Relaxed structures from a DFT study of the gas-phase ligand exchange Zn(C2H5)2 + Al(CH3)3 → Zn(C2H5)(CH3) + Al(C2H5)(CH3)2

They can include metastable forms and fragments. Learned potentials proposed many of the starting structures.

An intermediate (1 Al, 7 C, 19 H and 1 Zn atoms, singlet), relaxed in ωB97X-D3(BJ):
28
pbc="F F F"
Zn -1.016 0.352 -0.211
C -2.917 0.024 0.153
H -3.459 0.986 0.137
H -3.336 -0.559 -0.688
C -3.178 -0.706 1.478
H -2.819 -0.124 2.343
H -2.665 -1.682 1.517
H -4.252 -0.902 1.647
C 0.493 -0.831 0.852
H -0.117 -0.647 1.756
H 1.518 -0.827 1.278
C 0.207 -2.233 0.287
H 0.353 -3.027 1.039
H 0.866 -2.459 -0.565
H -0.831 -2.329 -0.077
Al 1.446 0.625 -0.36
C -0.032 1.629 -1.593
H -0.494 1.202 -2.499
H 0.939 2.027 -1.946
H -0.602 2.529 -1.309
C 2.118 2.036 0.825
H 1.32 2.461 1.459
H 2.903 1.665 1.507
H 2.558 2.876 0.26
C 2.569 -0.368 -1.623
H 3.246 -1.072 -1.109
H 1.976 -0.958 -2.343
H 3.206 0.312 -2.215

The reactants' complex (1 Al, 7 C, 19 H and 1 Zn atoms, singlet), relaxed in ωB97X-D3(BJ):
28
pbc="F F F"
Zn -0.951 -0.442 -0.461
C -2.361 -1.742 -0.078
H -2.12 -2.674 -0.62
H -3.313 -1.387 -0.51
C -2.538 -2.038 1.417
H -1.604 -2.401 1.879
H -2.84 -1.139 1.98
H -3.308 -2.808 1.602
C 0.036 0.921 -1.646
H 0.416 1.929 -1.389
H -0.92 1.188 -2.136
C 0.979 0.253 -2.658
H 1.954 0.016 -2.204
H 1.174 0.89 -3.537
H 0.565 -0.699 -3.029
Al 0.977 0.857 0.437
C 2.582 1.96 0.263
H 3.226 1.638 -0.573
H 2.346 3.026 0.105
H 3.196 1.899 1.178
C 1.302 -1.109 0.679
H 0.503 -1.869 0.749
H 1.801 -1.154 1.666
H 2.03 -1.481 -0.062
C -0.558 1.478 1.539
H -0.229 1.521 2.594
H -0.865 2.5 1.255
H -1.481 0.868 1.557
